Relaxed structures from a DFT study of Os on Rh's site at the 1/2⟨110⟩ 60° dislocation in Rh (Fm-3m)

They can include metastable forms and reference structures, such as a clean host or a free molecule. Learned potentials proposed many of the starting structures, and made any amorphous part.

The defect in the dipole's cell (OsRh629), relaxed in PBEsol with the first 423 atoms held:
630
Lattice="40.6923 0 -0.6684 1.2043 26.2167 0.6924 0 0 8.0214" pbc="T T T"
Rh 19.523 1.009 -0.283
Rh 39.639 9.877 -0.299
Rh 25.884 3.016 -0.175
Rh 21.156 3.115 -0.21
Rh 22.783 5.244 -0.15
Rh 38.204 7.618 -0.202
Rh 30.61 3.037 -0.112
Rh 35.337 3.162 -0.056
Rh 27.461 5.187 -0.125
Rh 32.133 5.243 -0.098
Rh 36.815 5.379 -0.078
Rh 24.398 7.395 -0.107
Rh 29.011 7.377 -0.102
Rh 19.806 7.525 -0.113
Rh 33.62 7.463 -0.122
Rh 21.406 9.667 -0.066
Rh 38.6 1.124 0.007
Rh 40.088 3.338 0.003
Rh 2.021 7.829 0.24
Rh 0.868 5.543 0.703
Rh 38.303 25.131 0.701
Rh 2.701 1.299 0.774
Rh 41.566 23.092 0.764
Rh 7.524 1.367 0.937
Rh 4.237 3.482 0.891
Rh 40.325 14.306 0.942
Rh 17.13 1.117 1.041
Rh 12.33 1.321 1.006
Rh 9.119 3.534 1.036
Rh 40.47 7.722 1.049
Rh 38.845 12.043 1.031
Rh 21.91 0.917 1.071
Rh 23.523 3.05 1.142
Rh 18.78 3.206 1.115
Rh 13.991 3.427 1.091
Rh 5.761 5.64 1.101
Rh 37.373 9.78 1.11
Rh 28.246 3.013 1.191
Rh 25.124 5.201 1.198
Rh 29.797 5.202 1.227
Rh 20.435 5.313 1.179
Rh 34.471 5.305 1.249
Rh 15.682 5.508 1.171
Rh 10.679 5.668 1.161
Rh 22.096 7.448 1.227
Rh 26.704 7.371 1.234
Rh 31.317 7.41 1.23
Rh 35.918 7.533 1.186
Rh 17.535 7.624 1.223
Rh 13.092 7.872 1.235
Rh 36.211 1.033 1.312
Rh 32.972 3.09 1.255
Rh 37.709 3.246 1.306
Rh 39.172 5.462 1.281
Rh 8.712 7.89 1.279
Rh 23.683 9.601 1.267
Rh 19.139 9.757 1.275
Rh 14.644 9.988 1.295
Rh 10.167 10.113 1.344
Rh 20.701 11.896 1.32
Rh 16.198 12.118 1.341
Rh 4.257 7.856 1.431
Rh 5.706 10.07 1.444
Rh 7.198 12.293 1.428
Rh 11.697 12.292 1.371
Rh 17.765 14.255 1.383
Rh 13.247 14.443 1.402
Rh 8.709 14.504 1.432
Rh 14.805 16.59 1.442
Rh 2.382 25.305 1.436
Rh 2.685 12.212 1.54
Rh 4.172 14.444 1.496
Rh 1.112 16.556 1.548
Rh 5.676 16.668 1.478
Rh 10.244 16.691 1.451
Rh 16.405 18.732 1.489
Rh 2.59 18.792 1.498
Rh 7.199 18.879 1.478
Rh 11.812 18.861 1.483
Rh 18.137 20.854 1.539
Rh 4.077 21.012 1.474
Rh 13.427 21.012 1.526
Rh 8.749 21.069 1.501
Rh 5.6 23.218 1.488
Rh 7.151 25.407 1.544
Rh 1.209 9.975 1.613
Rh 19.818 22.943 1.608
Rh 15.054 23.141 1.586
Rh 10.326 23.24 1.551
Rh 11.919 25.398 1.622
Rh 16.687 25.248 1.658
Rh 0.304 1.219 2.051
Rh 1.797 3.434 2.077
Rh 40.692 25.222 2.07
Rh 5.11 1.342 2.204
Rh 40.986 18.722 2.196
Rh 9.931 1.367 2.315
Rh 6.673 3.512 2.323
Rh 3.327 5.594 2.303
Rh 41.111 12.137 2.288
Rh 19.523 1.009 2.391
Rh 14.732 1.227 2.363
Rh 16.392 3.313 2.441
Rh 11.568 3.517 2.406
Rh 39.639 9.877 2.374
Rh 25.884 3.016 2.499
Rh 21.156 3.115 2.464
Rh 22.783 5.244 2.524
Rh 27.461 5.187 2.549
Rh 18.073 5.403 2.511
Rh 13.223 5.612 2.504
Rh 8.193 5.663 2.482
Rh 38.204 7.618 2.472
Rh 30.61 3.037 2.562
Rh 35.337 3.162 2.617
Rh 32.133 5.243 2.576
Rh 36.815 5.379 2.596
Rh 24.398 7.395 2.567
Rh 29.011 7.377 2.572
Rh 19.806 7.525 2.561
Rh 33.62 7.463 2.552
Rh 15.296 7.746 2.563
Rh 10.905 7.923 2.589
Rh 21.406 9.667 2.608
Rh 16.886 9.868 2.619
Rh 38.6 1.124 2.681
Rh 40.088 3.338 2.677
Rh 6.492 7.859 2.666
Rh 7.936 10.096 2.723
Rh 12.404 10.082 2.652
Rh 18.446 12.002 2.666
Rh 13.949 12.223 2.691
Rh 9.446 12.31 2.731
Rh 15.511 14.36 2.73
Rh 4.946 12.263 2.812
Rh 6.442 14.485 2.795
Rh 10.978 14.492 2.751
Rh 17.072 16.499 2.775
Rh 3.393 16.621 2.843
Rh 7.96 16.694 2.798
Rh 12.528 16.655 2.783
Rh 18.676 18.633 2.826
Rh 4.893 18.845 2.82
Rh 14.114 18.809 2.823
Rh 9.506 18.885 2.816
Rh 1.739 20.95 2.801
Rh 6.413 21.054 2.822
Rh 3.238 23.165 2.794
Rh 4.764 25.371 2.82
Rh 2.021 7.829 2.913
Rh 3.464 10.04 2.855
Rh 1.901 14.385 2.884
Rh 15.775 20.943 2.871
Rh 11.086 21.055 2.852
Rh 17.43 23.051 2.935
Rh 7.963 23.243 2.859
Rh 12.687 23.206 2.908
Rh 9.538 25.418 2.928
Rh 19.08 25.14 3.009
Rh 14.3 25.339 2.979
Rh 2.701 1.299 3.447
Rh 0.868 5.543 3.376
Rh 41.566 23.092 3.438
Rh 38.303 25.131 3.375
Rh 7.524 1.367 3.611
Rh 4.237 3.482 3.565
Rh 40.325 14.306 3.616
Rh 21.91 0.917 3.744
Rh 17.13 1.117 3.714
Rh 12.33 1.321 3.679
Rh 9.119 3.534 3.71
Rh 40.47 7.722 3.722
Rh 38.845 12.043 3.705
Rh 23.523 3.05 3.816
Rh 18.78 3.206 3.788
Rh 13.991 3.427 3.765
Rh 15.682 5.508 3.845
Rh 5.761 5.64 3.775
Rh 10.679 5.668 3.835
Rh 37.373 9.78 3.784
Rh 28.247 3.013 3.864
Rh 32.972 3.09 3.929
Rh 25.124 5.201 3.871
Rh 29.797 5.202 3.901
Rh 20.435 5.313 3.852
Rh 34.471 5.305 3.923
Rh 22.096 7.448 3.901
Rh 26.704 7.371 3.908
Rh 31.317 7.41 3.904
Rh 35.918 7.533 3.86
Rh 17.535 7.624 3.897
Rh 13.092 7.872 3.909
Rh 23.683 9.601 3.941
Rh 19.139 9.757 3.949
Rh 36.211 1.033 3.985
Rh 37.709 3.246 3.98
Rh 39.172 5.462 3.955
Rh 8.712 7.89 3.953
Rh 14.644 9.988 3.969
Rh 10.167 10.113 4.018
Rh 20.7 11.896 3.994
Rh 16.198 12.118 4.015
Rh 11.697 12.292 4.044
Rh 4.257 7.856 4.105
Rh 5.706 10.07 4.117
Rh 7.198 12.293 4.102
Rh 17.765 14.255 4.057
Rh 13.247 14.443 4.076
Rh 8.709 14.504 4.106
Rh 14.805 16.59 4.116
Rh 10.244 16.691 4.125
Rh 4.077 21.012 4.148
Rh 2.382 25.305 4.11
Rh 2.685 12.212 4.213
Rh 4.172 14.444 4.17
Rh 1.112 16.556 4.222
Rh 5.676 16.668 4.152
Rh 16.405 18.732 4.162
Rh 2.59 18.792 4.172
Rh 7.199 18.879 4.152
Rh 11.812 18.861 4.156
Rh 18.137 20.854 4.213
Rh 13.427 21.012 4.2
Rh 8.749 21.069 4.175
Rh 5.6 23.218 4.161
Rh 10.326 23.24 4.225
Rh 7.151 25.407 4.217
Rh 1.209 9.975 4.286
Rh 19.818 22.943 4.282
Rh 15.054 23.141 4.26
Rh 16.687 25.248 4.332
Rh 11.919 25.398 4.295
Rh 0.304 1.219 4.725
Rh 40.692 25.222 4.744
Rh 1.797 3.434 4.751
Rh 5.11 1.342 4.877
Rh 40.986 18.722 4.87
Rh 14.732 1.227 5.036
Rh 9.931 1.367 4.989
Rh 6.672 3.512 4.996
Rh 3.327 5.594 4.977
Rh 39.639 9.877 5.048
Rh 41.111 12.137 4.962
Rh 19.523 1.009 5.065
Rh 21.156 3.115 5.138
Rh 16.392 3.313 5.115
Rh 11.568 3.517 5.079
Rh 38.204 7.618 5.146
Rh 25.884 3.016 5.173
Rh 30.61 3.037 5.236
Rh 22.783 5.244 5.198
Rh 27.461 5.187 5.223
Rh 32.133 5.243 5.25
Rh 18.073 5.403 5.184
Rh 13.223 5.612 5.177
Rh 8.193 5.663 5.156
Rh 24.398 7.395 5.241
Rh 29.011 7.377 5.246
Rh 19.806 7.525 5.234
Rh 33.62 7.463 5.226
Rh 15.296 7.746 5.237
Rh 35.337 3.162 5.291
Rh 40.088 3.338 5.35
Rh 36.815 5.379 5.27
Rh 6.492 7.859 5.34
Rh 10.905 7.923 5.263
Rh 21.406 9.667 5.282
Rh 16.886 9.868 5.293
Rh 12.404 10.082 5.325
Rh 18.446 12.002 5.34
Rh 38.6 1.124 5.354
Rh 7.936 10.096 5.397
Rh 13.949 12.223 5.365
Rh 9.446 12.31 5.404
Rh 15.511 14.36 5.403
Rh 10.978 14.492 5.425
Rh 17.072 16.499 5.448
Rh 3.464 10.04 5.529
Rh 4.946 12.263 5.486
Rh 6.442 14.485 5.469
Rh 3.393 16.621 5.517
Rh 7.96 16.694 5.472
Rh 12.528 16.655 5.456
Rh 18.676 18.633 5.5
Rh 4.893 18.845 5.494
Rh 14.114 18.809 5.497
Rh 9.506 18.885 5.49
Rh 1.739 20.95 5.475
Rh 15.775 20.943 5.544
Rh 6.413 21.054 5.496
Rh 11.086 21.055 5.526
Rh 3.238 23.165 5.468
Rh 7.963 23.243 5.533
Rh 4.764 25.371 5.494
Rh 2.021 7.829 5.587
Rh 1.901 14.385 5.557
Rh 17.43 23.051 5.608
Rh 12.687 23.206 5.582
Rh 9.538 25.418 5.602
Rh 19.08 25.14 5.682
Rh 14.3 25.339 5.653
Rh 0.868 5.543 6.05
Rh 38.303 25.131 6.049
Rh 2.701 1.299 6.121
Rh 41.566 23.092 6.112
Rh 4.237 3.482 6.239
Rh 7.524 1.367 6.284
Rh 40.325 14.306 6.29
Rh 21.91 0.917 6.418
Rh 17.13 1.117 6.388
Rh 12.33 1.321 6.353
Rh 13.991 3.427 6.438
Rh 9.119 3.534 6.383
Rh 5.761 5.64 6.449
Rh 40.47 7.722 6.396
Rh 38.845 12.043 6.378
Rh 23.523 3.05 6.489
Rh 28.247 3.013 6.538
Rh 18.78 3.206 6.462
Rh 25.124 5.201 6.545
Rh 20.435 5.313 6.526
Rh 15.682 5.508 6.518
Rh 10.679 5.668 6.509
Rh 35.918 7.533 6.533
Rh 37.373 9.78 6.457
Rh 32.972 3.09 6.603
Rh 29.797 5.202 6.575
Rh 34.471 5.305 6.596
Rh 39.172 5.462 6.629
Rh 22.096 7.448 6.574
Rh 26.704 7.371 6.581
Rh 31.317 7.41 6.577
Rh 17.535 7.624 6.571
Rh 8.712 7.89 6.627
Rh 13.092 7.872 6.583
Rh 23.683 9.601 6.614
Rh 19.139 9.757 6.622
Rh 14.644 9.988 6.643
Rh 36.211 1.033 6.659
Rh 37.709 3.246 6.654
Rh 10.167 10.113 6.691
Rh 20.701 11.896 6.667
Rh 16.198 12.118 6.689
Rh 11.697 12.292 6.718
Rh 17.765 14.255 6.731
Rh 4.257 7.856 6.778
Rh 5.706 10.071 6.791
Rh 7.198 12.293 6.775
Rh 4.172 14.444 6.843
Rh 13.247 14.443 6.75
Rh 8.709 14.504 6.78
Rh 14.805 16.59 6.79
Rh 5.676 16.668 6.826
Rh 10.244 16.691 6.799
Rh 16.405 18.732 6.836
Rh 2.59 18.792 6.846
Rh 7.199 18.879 6.826
Rh 11.812 18.861 6.83
Rh 4.077 21.012 6.821
Rh 8.749 21.069 6.848
Rh 5.6 23.218 6.835
Rh 2.382 25.305 6.784
Rh 2.685 12.212 6.887
Rh 1.112 16.556 6.895
Rh 18.137 20.854 6.886
Rh 13.427 21.012 6.874
Rh 15.054 23.141 6.934
Rh 10.326 23.24 6.898
Rh 7.151 25.407 6.891
Rh 1.209 9.975 6.96
Rh 19.818 22.943 6.956
Rh 16.687 25.248 7.006
Rh 11.919 25.398 6.969
Rh 0.304 1.219 7.398
Rh 1.797 3.434 7.424
Rh 40.692 25.222 7.417
Rh 40.986 18.722 7.544
Rh 5.11 1.342 7.551
Rh 41.111 12.137 7.635
Rh 14.732 1.227 7.71
Rh 9.931 1.367 7.662
Rh 6.672 3.512 7.67
Rh 3.327 5.594 7.651
Rh 16.392 3.313 7.788
Rh 11.568 3.517 7.753
Rh 8.193 5.663 7.829
Rh 18.073 5.403 7.858
Rh 13.223 5.612 7.851
Rh 15.296 7.746 7.911
Rh 10.905 7.924 7.936
Rh 6.492 7.859 8.014
Rh 16.886 9.868 7.967
Rh 12.404 10.082 7.999
Rh 18.446 12.002 8.014
Rh 13.949 12.223 8.038
Rh 7.936 10.096 8.07
Rh 9.446 12.31 8.078
Rh 15.511 14.36 8.078
Rh 6.442 14.485 8.143
Rh 10.978 14.492 8.1
Rh 17.072 16.499 8.123
Rh 7.96 16.694 8.146
Rh 12.528 16.655 8.131
Rh 1.739 20.95 8.149
Rh 3.238 23.165 8.142
Rh 3.464 10.04 8.202
Rh 4.946 12.263 8.16
Rh 1.901 14.385 8.232
Rh 3.393 16.621 8.191
Rh 18.676 18.633 8.174
Rh 4.893 18.845 8.168
Rh 14.114 18.809 8.171
Rh 9.506 18.885 8.164
Rh 15.775 20.943 8.219
Rh 6.413 21.054 8.171
Rh 11.086 21.055 8.2
Rh 7.963 23.243 8.207
Rh 4.764 25.371 8.168
Rh 17.43 23.051 8.283
Rh 12.687 23.206 8.256
Rh 14.3 25.339 8.327
Rh 9.538 25.418 8.276
Rh 19.08 25.14 8.357
Rh 29.059 0.849 -0.173
Rh 24.29 0.859 -0.249
Rh 35.098 9.699 -0.17
Rh 36.579 11.947 -0.232
Rh 33.525 14.043 -0.154
Rh 33.827 0.948 -0.063
Rh 25.967 9.565 -0.074
Rh 30.534 9.589 -0.101
Rh 27.503 11.754 -0.053
Rh 32.038 11.814 -0.116
Rh 22.964 11.813 -0.025
Rh 24.513 13.964 0.009
Rh 29.016 13.974 -0.048
Rh 26.044 16.14 0.037
Rh 23.118 18.383 0.141
Rh 27.502 18.358 0.098
Rh 25.54 20.585 0.212
Rh 30.44 20.597 0.249
Rh 27.094 22.722 0.334
Rh 22.221 22.828 0.285
Rh 23.88 24.935 0.369
Rh 28.685 24.89 0.431
Rh 31.966 22.77 0.46
Rh 33.51 24.955 0.595
Rh 35.338 20.712 0.658
Rh 36.813 22.915 0.7
Rh 40.087 20.876 0.784
Rh 38.702 18.636 0.913
Rh 37.267 16.374 1.013
Rh 26.673 0.838 1.117
Rh 35.793 14.115 1.1
Rh 31.446 0.884 1.225
Rh 32.817 9.636 1.209
Rh 34.31 11.87 1.17
Rh 31.267 13.988 1.25
Rh 32.748 16.216 1.208
Rh 34.206 18.424 1.151
Rh 28.251 9.562 1.253
Rh 25.234 11.764 1.3
Rh 29.769 11.774 1.258
Rh 26.766 13.946 1.323
Rh 28.273 16.155 1.343
Rh 22.262 14.033 1.361
Rh 23.807 16.173 1.401
Rh 19.325 16.388 1.431
Rh 29.725 18.388 1.369
Rh 25.298 18.337 1.472
Rh 20.915 18.51 1.488
Rh 22.989 20.643 1.546
Rh 28.011 20.594 1.564
Rh 24.642 22.738 1.642
Rh 32.869 20.655 1.716
Rh 29.534 22.743 1.714
Rh 26.278 24.89 1.731
Rh 21.479 25.029 1.687
Rh 31.098 24.913 1.835
Rh 34.408 22.816 1.961
Rh 35.905 25.033 1.995
Rh 37.731 20.793 2.094
Rh 39.194 23.008 2.074
Rh 39.532 16.472 2.274
Rh 36.444 18.528 2.341
Rh 24.291 0.857 2.426
Rh 36.579 11.947 2.442
Rh 38.059 14.209 2.354
Rh 35.005 16.276 2.446
Rh 29.059 0.849 2.5
Rh 35.099 9.698 2.504
Rh 33.526 14.043 2.519
Rh 33.828 0.948 2.611
Rh 25.967 9.565 2.599
Rh 30.533 9.587 2.574
Rh 22.964 11.813 2.648
Rh 27.502 11.752 2.621
Rh 32.039 11.808 2.558
Rh 29.016 13.965 2.629
Rh 30.508 16.189 2.621
Rh 31.955 18.406 2.643
Rh 24.514 13.965 2.683
Rh 20.013 14.138 2.71
Rh 26.044 16.146 2.712
Rh 21.566 16.266 2.757
Rh 23.113 18.383 2.817
Rh 27.505 18.364 2.771
Rh 25.529 20.59 2.888
Rh 30.437 20.612 2.923
Rh 20.528 20.748 2.879
Rh 27.089 22.726 3.007
Rh 22.22 22.828 2.959
Rh 23.879 24.934 3.043
Rh 31.965 22.771 3.139
Rh 28.684 24.892 3.104
Rh 35.342 20.711 3.333
Rh 33.507 24.953 3.268
Rh 36.814 22.916 3.374
Rh 40.088 20.876 3.458
Rh 38.702 18.636 3.586
Rh 37.267 16.374 3.687
Rh 26.673 0.838 3.791
Rh 34.31 11.87 3.844
Rh 35.793 14.115 3.774
Rh 34.207 18.422 3.813
Rh 31.446 0.884 3.899
Rh 28.251 9.562 3.927
Rh 32.817 9.636 3.882
Rh 29.769 11.774 3.933
Rh 31.267 13.992 3.918
Rh 32.746 16.218 3.881
Rh 25.234 11.764 3.974
Rh 26.766 13.949 3.999
Rh 22.262 14.032 4.035
Rh 28.275 16.161 4.004
Rh 23.807 16.173 4.075
Rh 19.325 16.388 4.105
Rh 25.301 18.334 4.13
Rh 29.715 18.414 4.089
Rh 20.915 18.509 4.161
Rh 22.987 20.643 4.221
Rh 28.002 20.599 4.229
Rh 24.642 22.738 4.317
Rh 32.88 20.656 4.389
Rh 29.531 22.743 4.39
Rh 26.278 24.889 4.405
Rh 21.479 25.029 4.36
Rh 31.098 24.912 4.509
Rh 34.41 22.817 4.634
Rh 39.194 23.008 4.747
Rh 35.906 25.033 4.668
Rh 37.731 20.792 4.769
Rh 39.531 16.473 4.948
Rh 38.059 14.21 5.028
Rh 36.441 18.528 5.016
Rh 24.291 0.858 5.099
Rh 36.579 11.947 5.116
Rh 35.004 16.278 5.119
Rh 29.059 0.849 5.174
Rh 30.534 9.588 5.248
Rh 35.098 9.699 5.177
Rh 32.038 11.813 5.233
Rh 33.525 14.043 5.192
Rh 33.828 0.948 5.284
Rh 25.967 9.565 5.273
Rh 22.964 11.813 5.322
Rh 27.503 11.754 5.295
Rh 29.015 13.974 5.304
Rh 30.5 16.221 5.307
Rh 31.957 18.41 5.322
Rh 24.514 13.964 5.356
Rh 20.013 14.138 5.384
Rh 26.045 16.143 5.387
Rh 21.567 16.267 5.431
Rh 23.119 18.384 5.492
Rh 27.5 18.37 5.45
Rh 25.53 20.586 5.563
Rh 30.45 20.599 5.592
Rh 20.528 20.748 5.553
Rh 22.22 22.828 5.633
Rh 27.098 22.719 5.683
Rh 23.88 24.934 5.717
Rh 31.969 22.771 5.816
Rh 28.685 24.89 5.778
Rh 33.51 24.955 5.942
Rh 35.344 20.711 6.006
Rh 36.814 22.916 6.047
Rh 40.087 20.876 6.131
Rh 38.703 18.635 6.261
Rh 35.793 14.116 6.448
Rh 37.266 16.374 6.36
Rh 26.672 0.839 6.464
Rh 34.31 11.87 6.518
Rh 34.202 18.423 6.492
Rh 31.446 0.884 6.572
Rh 28.251 9.563 6.601
Rh 32.817 9.634 6.556
Rh 25.233 11.762 6.648
Rh 29.769 11.777 6.606
Rh 31.266 14 6.592
Rh 32.756 16.212 6.553
Rh 26.761 13.94 6.672
Rh 22.262 14.032 6.708
Rh 23.807 16.172 6.749
Rh 28.281 16.188 6.685
Os 29.72 18.425 6.748
Rh 19.325 16.388 6.779
Rh 25.303 18.329 6.813
Rh 20.915 18.51 6.835
Rh 22.989 20.644 6.895
Rh 28.028 20.574 6.907
Rh 24.645 22.738 6.991
Rh 21.479 25.029 7.034
Rh 32.891 20.662 7.067
Rh 29.536 22.751 7.064
Rh 26.279 24.889 7.078
Rh 31.1 24.913 7.182
Rh 34.412 22.82 7.309
Rh 35.906 25.034 7.342
Rh 37.73 20.792 7.442
Rh 39.194 23.008 7.421
Rh 39.531 16.473 7.622
Rh 38.059 14.209 7.701
Rh 36.44 18.529 7.688
Rh 35.005 16.279 7.795
Rh 30.506 16.215 7.959
Rh 31.962 18.408 7.979
Rh 20.014 14.138 8.057
Rh 21.567 16.267 8.104
Rh 20.528 20.748 8.227
